Relaxed structures: I4/mmm SrGa4(101) on P63/mmc MoS2(0001)

3 cells of SrGa4(101) on 8 of MoS2(0001), with [1-3-1] along [5-4-10]; the film is strained by −3.9% and −4.5% in the plane and +4.4% along its normal. The learned potential PET-MAD placed the film on the substrate, for up to three pairs of terminations. DFT then relaxed up to 6 Å on each side of the interface, with the rest of the substrate held and the rest of the film rigid, and the same atoms of each slab alone.

The interface (36 Ga, 32 Mo, 64 S and 9 Sr atoms), relaxed in r2SCAN+rVV10:
141
Lattice="-1.5874 8.2483 0 -7.9369 -2.7494 0 0 0 50.4" pbc="T T F"
S -6.351 -1.832 7.373
S -7.938 0.918 7.373
S -4.763 0.918 7.373
S -1.589 0.918 7.373
S -6.351 3.667 7.373
S -3.176 3.667 7.373
S -4.763 6.417 7.373
S -1.589 6.417 7.373
Mo -7.939 -0.916 8.928
Mo -4.764 -0.916 8.928
Mo -6.352 1.833 8.928
Mo -3.177 1.833 8.928
Mo -7.939 4.583 8.928
Mo -4.764 4.583 8.928
Mo -1.59 4.583 8.928
Mo -3.177 7.332 8.928
S -6.352 -1.831 10.484
S -7.939 0.918 10.484
S -4.764 0.918 10.484
S -1.589 0.918 10.484
S -6.352 3.668 10.484
S -3.177 3.668 10.484
S -4.764 6.417 10.484
S -1.589 6.417 10.484
S -7.937 -0.916 13.534
S -4.762 -0.916 13.534
S -6.349 1.833 13.534
S -3.175 1.833 13.534
S -7.937 4.582 13.534
S -4.762 4.582 13.534
S -1.587 4.582 13.534
S -3.175 7.332 13.534
Mo -6.349 -1.833 15.089
Mo -7.937 0.916 15.089
Mo -4.762 0.916 15.089
Mo -1.587 0.917 15.089
Mo -6.349 3.666 15.089
Mo -3.175 3.666 15.089
Mo -4.762 6.415 15.089
Mo -1.587 6.415 15.089
S -7.937 -0.916 16.645
S -4.762 -0.916 16.645
S -6.349 1.833 16.645
S -3.175 1.833 16.645
S -7.937 4.582 16.645
S -4.762 4.582 16.645
S -1.587 4.582 16.645
S -3.175 7.332 16.645
S -6.349 -1.833 19.735
S -7.937 0.916 19.735
S -4.762 0.916 19.735
S -1.587 0.917 19.735
S -6.349 3.666 19.735
S -3.175 3.666 19.735
S -4.762 6.415 19.735
S -1.587 6.415 19.735
Mo -7.937 -0.916 21.291
Mo -4.762 -0.916 21.291
Mo -6.349 1.833 21.291
Mo -3.175 1.833 21.291
Mo -7.937 4.582 21.291
Mo -4.762 4.582 21.291
Mo -1.587 4.582 21.291
Mo -3.175 7.332 21.291
S -6.349 -1.833 22.846
S -7.937 0.916 22.846
S -4.762 0.916 22.846
S -1.587 0.917 22.846
S -6.349 3.666 22.846
S -3.175 3.666 22.846
S -4.762 6.415 22.846
S -1.587 6.415 22.846
S -7.927 -0.93 25.889
S -4.757 -0.927 25.885
S -6.335 1.84 25.897
S -3.174 1.825 25.885
S -7.928 4.579 25.886
S -4.764 4.584 25.904
S -1.584 4.58 25.883
S -3.179 7.313 25.9
Mo -6.327 -1.845 27.443
Mo -7.929 0.915 27.439
Mo -4.751 0.892 27.444
Mo -1.59 0.905 27.444
Mo -3.168 3.657 27.443
Mo -1.567 6.413 27.444
Mo -6.353 3.679 27.461
Mo -4.781 6.413 27.466
S -7.947 -0.913 28.985
S -6.352 1.826 29.006
S -3.152 1.83 29.002
S -7.939 4.569 29.038
S -4.745 4.57 29.044
S -1.569 4.559 28.994
S -3.167 7.33 29.018
S -4.761 -0.915 29.051
Sr -6.667 -1.8 31.53
Sr -4.67 1.913 31.57
Sr -2.589 5.613 31.566
Ga -1.594 2.603 32.287
Ga -7.432 3.482 32.413
Ga -3.699 -1.053 32.46
Ga -1.683 0.247 33.101
Ga -7.534 1.1 33.101
Ga -5.422 4.791 33.118
Ga -5.526 -0.032 34.017
Ga -3.394 3.63 33.994
Ga -9.222 4.558 34.004
Ga -3.385 1.18 34.748
Ga -1.267 4.85 34.739
Ga -7.093 5.765 34.768
Sr -8.238 -0.903 35.713
Sr -6.116 2.756 35.719
Sr -3.995 6.425 35.72
Ga -5.161 -0.232 36.679
Ga -3.044 3.434 36.668
Ga -8.865 4.35 36.673
Ga -3.036 0.987 37.357
Ga -0.919 4.653 37.357
Ga -6.74 5.569 37.357
Ga -1.076 -0.158 38.236
Ga -6.896 0.759 38.236
Ga -4.78 4.425 38.236
Ga -6.892 -1.687 38.977
Ga -4.775 1.979 38.977
Ga -2.659 5.645 38.977
Sr -3.831 -1.006 39.879
Sr -1.715 2.66 39.879
Sr -7.535 3.576 39.879
Ga -6.545 0.56 40.871
Ga -4.428 4.226 40.871
Ga -2.312 7.891 40.871
Ga -6.511 -1.901 41.704
Ga -4.395 1.765 41.704
Ga -2.278 5.431 41.704
Ga -2.431 0.625 42.572
Ga -8.251 1.541 42.572
Ga -6.135 5.207 42.572
Ga -0.393 1.895 43.024
Ga -6.213 2.811 43.024
Ga -4.097 6.477 43.024

The strained slab of I4/mmm SrGa4(101) alone (36 Ga and 9 Sr atoms), relaxed in r2SCAN+rVV10:
45
Lattice="-1.5874 8.2483 0 -7.9369 -2.7494 0 0 0 25.6" pbc="T T F"
Sr -6.731 -1.776 7.123
Sr -4.614 1.889 7.123
Sr -2.498 5.555 7.123
Ga -3.706 -1.079 7.684
Ga -1.59 2.587 7.685
Ga -7.41 3.504 7.685
Ga -1.695 0.204 8.529
Ga -7.515 1.121 8.53
Ga -5.398 4.786 8.529
Ga -5.505 -0.042 9.477
Ga -3.389 3.624 9.477
Ga -9.209 4.541 9.477
Ga -3.37 1.17 10.177
Ga -1.254 4.836 10.177
Ga -7.074 5.752 10.177
Sr -8.248 -0.902 11.133
Sr -6.131 2.764 11.133
Sr -4.015 6.43 11.133
Ga -5.179 -0.225 12.109
Ga -3.062 3.441 12.109
Ga -8.883 4.357 12.109
Ga -3.058 0.996 12.796
Ga -0.942 4.662 12.796
Ga -6.762 5.578 12.796
Ga -1.099 -0.148 13.675
Ga -6.919 0.768 13.675
Ga -4.803 4.434 13.675
Ga -6.915 -1.678 14.416
Ga -4.798 1.988 14.416
Ga -2.682 5.654 14.416
Sr -3.854 -0.997 15.318
Sr -1.737 2.669 15.318
Sr -7.558 3.585 15.318
Ga -6.568 0.569 16.31
Ga -4.451 4.235 16.31
Ga -2.334 7.901 16.31
Ga -6.534 -1.891 17.143
Ga -4.417 1.774 17.143
Ga -2.301 5.44 17.143
Ga -2.453 0.634 18.011
Ga -8.274 1.55 18.011
Ga -6.157 5.216 18.011
Ga -0.415 1.904 18.463
Ga -6.236 2.821 18.463
Ga -4.119 6.486 18.463

The interface (36 Ga, 32 Mo, 64 S and 9 Sr atoms), relaxed in r2SCAN+rVV10:
141
Lattice="-1.5874 8.2483 0 -7.9369 -2.7494 0 0 0 50.4" pbc="T T F"
S -6.351 -1.832 7.439
S -7.938 0.918 7.439
S -4.763 0.918 7.439
S -1.589 0.918 7.439
S -6.351 3.667 7.439
S -3.176 3.667 7.439
S -4.763 6.417 7.439
S -1.589 6.417 7.439
Mo -7.939 -0.916 8.995
Mo -4.764 -0.916 8.995
Mo -6.352 1.833 8.995
Mo -3.177 1.833 8.995
Mo -7.939 4.583 8.995
Mo -4.764 4.583 8.995
Mo -1.59 4.583 8.995
Mo -3.177 7.332 8.995
S -6.352 -1.831 10.55
S -7.939 0.918 10.55
S -4.764 0.918 10.55
S -1.589 0.918 10.55
S -6.352 3.668 10.55
S -3.177 3.668 10.55
S -4.764 6.417 10.55
S -1.589 6.417 10.55
S -7.937 -0.916 13.6
S -4.762 -0.916 13.6
S -6.349 1.833 13.6
S -3.175 1.833 13.6
S -7.937 4.582 13.6
S -4.762 4.582 13.6
S -1.587 4.582 13.6
S -3.175 7.332 13.6
Mo -6.349 -1.833 15.156
Mo -7.937 0.916 15.156
Mo -4.762 0.916 15.156
Mo -1.587 0.917 15.156
Mo -6.349 3.666 15.156
Mo -3.175 3.666 15.156
Mo -4.762 6.415 15.156
Mo -1.587 6.415 15.156
S -7.937 -0.916 16.711
S -4.762 -0.916 16.711
S -6.349 1.833 16.711
S -3.175 1.833 16.711
S -7.937 4.582 16.711
S -4.762 4.582 16.711
S -1.587 4.582 16.711
S -3.175 7.332 16.711
S -6.349 -1.833 19.801
S -7.937 0.916 19.801
S -4.762 0.916 19.801
S -1.587 0.917 19.801
S -6.349 3.666 19.801
S -3.175 3.666 19.801
S -4.762 6.415 19.801
S -1.587 6.415 19.801
Mo -7.937 -0.916 21.357
Mo -4.762 -0.916 21.357
Mo -6.349 1.833 21.357
Mo -3.175 1.833 21.357
Mo -7.937 4.582 21.357
Mo -4.762 4.582 21.357
Mo -1.587 4.582 21.357
Mo -3.175 7.332 21.357
S -6.349 -1.833 22.913
S -7.937 0.916 22.913
S -4.762 0.916 22.913
S -1.587 0.917 22.913
S -6.349 3.666 22.913
S -3.175 3.666 22.913
S -4.762 6.415 22.913
S -1.587 6.415 22.913
S -7.96 -0.9 25.976
S -4.797 -0.898 26.001
S -6.38 1.86 26
S -3.217 1.857 25.988
S -7.962 4.597 26.015
S -4.802 4.599 26.005
S -1.625 4.607 25.996
S -3.203 7.344 25.98
Mo -7.972 0.928 27.535
Mo -1.617 0.936 27.521
Mo -4.787 6.442 27.546
Mo -6.389 -1.81 27.559
Mo -4.798 0.934 27.556
Mo -6.379 3.681 27.573
Mo -3.208 3.687 27.555
Mo -1.627 6.44 27.559
S -7.991 -0.899 29.099
S -4.791 -0.898 29.116
S -6.396 1.821 29.121
S -3.198 1.847 29.1
S -7.98 4.607 29.13
S -4.777 4.618 29.122
S -1.615 4.598 29.11
S -3.205 7.379 29.108
Ga -6.28 1.09 31.591
Ga -4.219 4.691 31.598
Ga -0.457 0.083 31.651
Ga -6.391 -1.318 32.165
Ga -4.248 2.315 32.186
Ga -2.169 5.937 32.179
Ga -2.274 1.168 32.973
Ga -8.122 2.047 32.99
Ga -5.99 5.783 32.983
Ga -6.002 3.313 33.801
Ga -3.864 6.985 33.842
Ga -8.111 -0.381 33.865
Sr -5.001 0.302 34.807
Sr -2.893 3.953 34.808
Sr -8.694 4.864 34.825
Ga -1.917 0.955 35.709
Ga -7.733 1.874 35.721
Ga -5.62 5.539 35.719
Ga -7.733 -0.575 36.474
Ga -5.62 3.097 36.466
Ga -3.499 6.762 36.469
Ga -5.768 -1.718 37.37
Ga -3.651 1.948 37.37
Ga -1.535 5.614 37.37
Ga -3.646 -0.494 38.03
Ga -1.529 3.172 38.03
Ga -7.35 4.089 38.03
Sr -0.58 0.189 39.019
Sr -6.401 1.105 39.019
Sr -4.284 4.771 39.019
Ga -5.479 -1.869 40.004
Ga -3.363 1.797 40.004
Ga -1.246 5.463 40.004
Ga -3.337 -0.661 40.659
Ga -1.22 3.005 40.659
Ga -7.041 3.922 40.659
Ga -7.165 -0.899 41.64
Ga -5.048 2.767 41.64
Ga -2.932 6.433 41.64
Ga -5.125 0.368 42.415
Ga -3.009 4.034 42.415
Ga -8.829 4.95 42.415
Sr -2.091 1.059 43.016
Sr -7.911 1.976 43.016
Sr -5.795 5.641 43.016

The strained slab of I4/mmm SrGa4(101) alone (36 Ga and 9 Sr atoms), relaxed in r2SCAN+rVV10:
45
Lattice="-1.5874 8.2483 0 -7.9369 -2.7494 0 0 0 25.6" pbc="T T F"
Ga -0.542 0.176 7.139
Ga -6.362 1.093 7.139
Ga -4.246 4.759 7.141
Ga -6.436 -1.308 7.585
Ga -4.321 2.357 7.583
Ga -2.201 6.022 7.584
Ga -2.369 1.207 8.461
Ga -8.188 2.122 8.461
Ga -6.073 5.789 8.462
Ga -8.152 -0.34 9.281
Ga -6.035 3.325 9.28
Ga -3.919 6.991 9.279
Sr -5.043 0.317 10.284
Sr -2.926 3.983 10.284
Sr -8.746 4.9 10.283
Ga -1.983 1 11.182
Ga -7.803 1.917 11.183
Ga -5.687 5.582 11.183
Ga -7.795 -0.531 11.909
Ga -5.678 3.134 11.909
Ga -3.562 6.8 11.909
Ga -5.84 -1.671 12.815
Ga -3.723 1.995 12.815
Ga -1.607 5.661 12.815
Ga -3.718 -0.447 13.474
Ga -1.601 3.219 13.474
Ga -7.422 4.136 13.474
Sr -0.652 0.236 14.463
Sr -6.473 1.152 14.463
Sr -4.356 4.818 14.463
Ga -5.551 -1.822 15.448
Ga -3.434 1.844 15.448
Ga -1.318 5.51 15.448
Ga -3.409 -0.614 16.103
Ga -1.292 3.052 16.103
Ga -7.112 3.969 16.103
Ga -7.237 -0.852 17.084
Ga -5.12 2.814 17.084
Ga -3.004 6.479 17.084
Ga -5.197 0.415 17.859
Ga -3.08 4.081 17.859
Ga -8.901 4.997 17.859
Sr -2.163 1.106 18.461
Sr -7.983 2.023 18.461
Sr -5.867 5.688 18.461

The interface (36 Ga, 32 Mo, 64 S and 9 Sr atoms), relaxed in r2SCAN+rVV10:
141
Lattice="-1.5874 8.2483 0 -7.9369 -2.7494 0 0 0 50.4" pbc="T T F"
S -6.351 -1.832 7.245
S -7.938 0.918 7.245
S -4.763 0.918 7.245
S -1.589 0.918 7.245
S -6.351 3.667 7.245
S -3.176 3.667 7.245
S -4.763 6.417 7.245
S -1.589 6.417 7.245
Mo -7.939 -0.916 8.8
Mo -4.764 -0.916 8.8
Mo -6.352 1.833 8.8
Mo -3.177 1.833 8.8
Mo -7.939 4.583 8.8
Mo -4.764 4.583 8.8
Mo -1.59 4.583 8.8
Mo -3.177 7.332 8.8
S -6.352 -1.831 10.356
S -7.939 0.918 10.356
S -4.764 0.918 10.356
S -1.589 0.918 10.356
S -6.352 3.668 10.356
S -3.177 3.668 10.356
S -4.764 6.417 10.356
S -1.589 6.417 10.356
S -7.937 -0.916 13.405
S -4.762 -0.916 13.405
S -6.349 1.833 13.405
S -3.175 1.833 13.405
S -7.937 4.582 13.405
S -4.762 4.582 13.405
S -1.587 4.582 13.405
S -3.175 7.332 13.405
Mo -6.349 -1.833 14.961
Mo -7.937 0.916 14.961
Mo -4.762 0.916 14.961
Mo -1.587 0.917 14.961
Mo -6.349 3.666 14.961
Mo -3.175 3.666 14.961
Mo -4.762 6.415 14.961
Mo -1.587 6.415 14.961
S -7.937 -0.916 16.517
S -4.762 -0.916 16.517
S -6.349 1.833 16.517
S -3.175 1.833 16.517
S -7.937 4.582 16.517
S -4.762 4.582 16.517
S -1.587 4.582 16.517
S -3.175 7.332 16.517
S -6.349 -1.833 19.607
S -7.937 0.916 19.607
S -4.762 0.916 19.607
S -1.587 0.917 19.607
S -6.349 3.666 19.607
S -3.175 3.666 19.607
S -4.762 6.415 19.607
S -1.587 6.415 19.607
Mo -7.937 -0.916 21.162
Mo -4.762 -0.916 21.162
Mo -6.349 1.833 21.162
Mo -3.175 1.833 21.162
Mo -7.937 4.582 21.162
Mo -4.762 4.582 21.162
Mo -1.587 4.582 21.162
Mo -3.175 7.332 21.162
S -6.349 -1.833 22.718
S -7.937 0.916 22.718
S -4.762 0.916 22.718
S -1.587 0.917 22.718
S -6.349 3.666 22.718
S -3.175 3.666 22.718
S -4.762 6.415 22.718
S -1.587 6.415 22.718
S -7.93 -0.92 25.794
S -4.766 -0.913 25.803
S -6.35 1.839 25.804
S -3.18 1.836 25.799
S -7.933 4.58 25.816
S -4.769 4.58 25.805
S -1.593 4.584 25.802
S -3.169 7.328 25.794
Mo -1.588 0.917 27.345
Mo -6.348 -1.832 27.365
Mo -7.941 0.915 27.35
Mo -4.763 0.918 27.358
Mo -6.353 3.667 27.376
Mo -3.177 3.665 27.357
Mo -4.762 6.42 27.351
Mo -1.588 6.413 27.364
S -7.943 -0.917 28.902
S -4.757 -0.913 28.929
S -6.369 1.82 28.918
S -3.172 1.831 28.921
S -7.942 4.585 28.947
S -4.761 4.605 28.917
S -1.588 4.576 28.928
S -3.177 7.338 28.903
Ga -6.86 1.546 31.504
Ga -4.791 5.134 31.498
Ga -1.11 0.613 31.74
Ga -6.942 -0.883 31.833
Ga -2.728 6.412 31.853
Ga -4.782 2.739 32.05
Sr -3.976 -0.209 33.035
Sr -1.825 3.508 33.039
Sr -7.707 4.426 32.977
Ga -6.781 1.476 34.224
Ga -4.689 5.101 34.221
Ga -0.975 0.537 34.344
Ga -6.737 -0.999 34.623
Ga -2.522 6.296 34.629
Ga -4.606 2.637 34.69
Ga -8.565 2.476 35.746
Ga -6.449 6.144 35.743
Ga -2.743 1.559 35.807
Ga -0.542 2.744 36.32
Ga -6.383 3.662 36.322
Ga -4.258 7.309 36.32
Sr -5.444 0.675 37.371
Sr -3.328 4.341 37.371
Sr -9.148 5.258 37.371
Ga -2.395 1.358 38.354
Ga -8.215 2.275 38.354
Ga -6.099 5.941 38.354
Ga -8.194 -0.18 38.999
Ga -6.077 3.486 38.999
Ga -3.961 7.152 38.999
Ga -6.252 -1.301 39.941
Ga -4.135 2.365 39.941
Ga -2.019 6.031 39.941
Ga -4.117 -0.089 40.579
Ga -2.001 3.577 40.579
Ga -7.821 4.493 40.579
Sr -1.018 0.565 41.652
Sr -6.839 1.481 41.652
Sr -4.722 5.147 41.652
Ga -5.953 -1.473 42.739
Ga -3.837 2.193 42.739
Ga -1.72 5.859 42.739
Ga -3.817 -0.262 43.181
Ga -1.701 3.404 43.181
Ga -7.521 4.32 43.181

The strained slab of I4/mmm SrGa4(101) alone (36 Ga and 9 Sr atoms), relaxed in r2SCAN+rVV10:
45
Lattice="-1.5874 8.2483 0 -7.9369 -2.7494 0 0 0 25.6" pbc="T T F"
Ga -5.198 5.426 6.819
Ga -1.103 0.591 7.22
Ga -6.895 1.542 7.226
Ga -6.907 -0.923 7.363
Ga -4.893 3.002 7.511
Ga -2.947 6.375 7.513
Sr -4.026 -0.054 8.567
Sr -1.834 3.483 8.614
Sr -7.804 4.399 8.568
Ga -4.679 5.126 9.447
Ga -0.971 0.502 9.823
Ga -6.758 1.476 9.828
Ga -6.728 -1.024 10.15
Ga -4.601 2.705 10.237
Ga -2.543 6.269 10.238
Ga -6.383 6.11 11.191
Ga -2.735 1.564 11.306
Ga -8.56 2.474 11.307
Ga -2.676 -0.92 11.851
Ga -0.535 2.733 11.853
Ga -6.378 3.665 11.851
Sr -5.439 0.677 12.881
Sr -3.323 4.343 12.881
Sr -9.143 5.26 12.881
Ga -2.39 1.36 13.864
Ga -8.211 2.277 13.864
Ga -6.094 5.942 13.864
Ga -8.189 -0.178 14.509
Ga -6.073 3.488 14.509
Ga -3.956 7.154 14.509
Ga -6.247 -1.299 15.452
Ga -4.13 2.367 15.452
Ga -2.014 6.033 15.452
Ga -4.112 -0.087 16.09
Ga -1.996 3.579 16.09
Ga -7.816 4.495 16.09
Sr -1.013 0.567 17.162
Sr -6.834 1.483 17.162
Sr -4.717 5.149 17.162
Ga -5.948 -1.471 18.25
Ga -3.832 2.195 18.25
Ga -1.715 5.861 18.25
Ga -3.812 -0.261 18.692
Ga -1.696 3.405 18.692
Ga -7.516 4.322 18.692
